Relaxed structures from a DFT study of these cases:
- the reaction Al* + 3 F* → Al vacancy + AlF3(g) at a top Al atom (originally bonded to 3 O and 3 F) on fluorinated α-Al2O3(0001), with 15.3 F per nm²
- the reaction Al* + 3 F* + THF(g) → Al vacancy + AlF3(THF)(g) at a top Al atom (originally bonded to 3 O and 3 F) on fluorinated α-Al2O3(0001), with 15.3 F per nm²

They can include metastable forms and reference structures, such as a clean host or a free molecule. Learned potentials proposed many of the starting structures, and made any amorphous part.

A molecule (AlC4F3H8O), relaxed in r2SCAN+rVV10:
17
AlC4F3H8O
Al -2.261 0.672 0.458
F -2.568 -0.946 0.654
F -2.92 1.344 -0.899
F -2.224 1.557 1.854
O -0.442 0.635 0.02
C -0.04 -0.007 -1.243
C 1.054 -0.972 -0.839
C 1.714 -0.249 0.336
C 0.521 0.305 1.084
H -0.925 -0.474 -1.67
H 0.313 0.789 -1.898
H 1.742 -1.17 -1.66
H 0.621 -1.918 -0.511
H 2.354 0.56 -0.02
H 2.31 -0.91 0.964
H 0.053 -0.438 1.732
H 0.699 1.223 1.637
